Relaxed structures: In0.6875Ga0.3125As0.875Sb0.125/GaSb on GaSb(001)

Each layer is strained to the substrate's lattice, and an alloy is one quasirandom cell.

A superlattice of the two layers (As21Ga30In18Sb27), relaxed in r2SCAN:
96
Lattice="8.6394 0 0 0 8.6394 0 0 0 36.0351" pbc="T T T"
In 0.104 4.321 0.623
Ga 4.21 4.322 0.636
In 8.632 8.634 0.733
In 4.321 8.635 0.803
As 2.247 4.328 2.136
Sb 6.393 4.317 2.113
As 2.124 8.628 2.27
As 6.51 8.638 2.291
In 2.151 2.196 3.708
In 2.14 6.439 3.746
In 6.501 2.129 3.822
In 6.513 6.505 3.819
As 4.287 2.149 5.229
As 4.308 6.489 5.229
As 0.043 2.264 5.314
As 0.022 6.38 5.359
Ga 0.023 4.299 6.749
In 4.294 4.322 6.702
In 4.283 8.636 6.721
In 0.034 0.024 6.769
As 6.553 4.242 8.093
As 6.446 0.088 8.207
As 2.083 4.334 8.18
As 2.192 8.626 8.288
Ga 2.235 2.184 9.503
Ga 6.389 2.205 9.505
In 6.475 6.445 9.584
Ga 2.157 6.46 9.571
Sb 0.002 2.151 10.897
As 4.296 2.264 10.905
As 4.201 6.386 10.984
As 0.111 6.5 10.952
In 4.293 0.018 12.406
Ga 4.21 4.313 12.354
In 0.123 4.4 12.488
In 0.023 8.57 12.554
As 2.304 4.315 13.937
Sb 6.359 4.338 13.887
As 2.201 0 14.011
As 6.44 8.616 13.965
In 6.462 2.091 15.521
In 2.198 2.172 15.49
In 2.226 6.463 15.489
In 6.432 6.543 15.565
As 0.016 2.157 16.999
As 0.025 6.479 16.988
As 4.32 2.146 17.065
As 4.308 6.494 17.105
Ga 0 4.321 18.308
Ga 0.025 8.636 18.316
Ga 4.305 0.01 18.387
Ga 4.325 4.311 18.365
Sb 6.501 8.639 19.848
Sb 2.147 0.002 19.885
Sb 2.148 4.314 19.852
Sb 6.497 4.317 19.856
Ga 2.151 2.167 21.386
Ga 6.494 2.156 21.373
Ga 2.155 6.469 21.378
Ga 6.49 6.48 21.369
Sb -0.001 2.161 22.909
Sb 4.324 2.161 22.89
Sb 0.001 6.476 22.902
Sb 4.324 6.476 22.889
Ga -0.001 4.321 24.422
Ga 4.322 4.319 24.417
Ga 0.001 8.637 24.419
Ga 4.32 8.638 24.412
Sb 2.158 4.319 25.94
Sb 6.482 4.32 25.937
Sb 2.16 8.637 25.936
Sb 6.48 8.637 25.935
Ga 2.154 2.156 27.459
Ga 6.484 2.16 27.453
Ga 2.155 6.481 27.461
Ga 6.483 6.478 27.455
Sb 4.323 2.163 28.963
Sb 8.635 2.153 28.987
Sb 4.323 6.476 28.967
Sb 8.634 6.484 28.988
Ga 4.332 0.001 30.471
Ga 8.625 -0.001 30.527
Ga 0.001 4.319 30.503
Ga 4.318 4.318 30.488
Sb 2.187 0 31.988
Sb 6.447 0.002 32.045
Sb 2.168 4.319 32.015
Sb 6.469 4.317 32.014
Ga 2.187 2.141 33.518
Ga 2.188 6.497 33.518
Ga 6.443 2.176 33.563
Ga 6.444 6.462 33.554
Sb 0.014 2.128 34.988
Sb 0.011 6.507 34.983
Sb 4.292 2.204 35.112
Sb 4.296 6.433 35.105
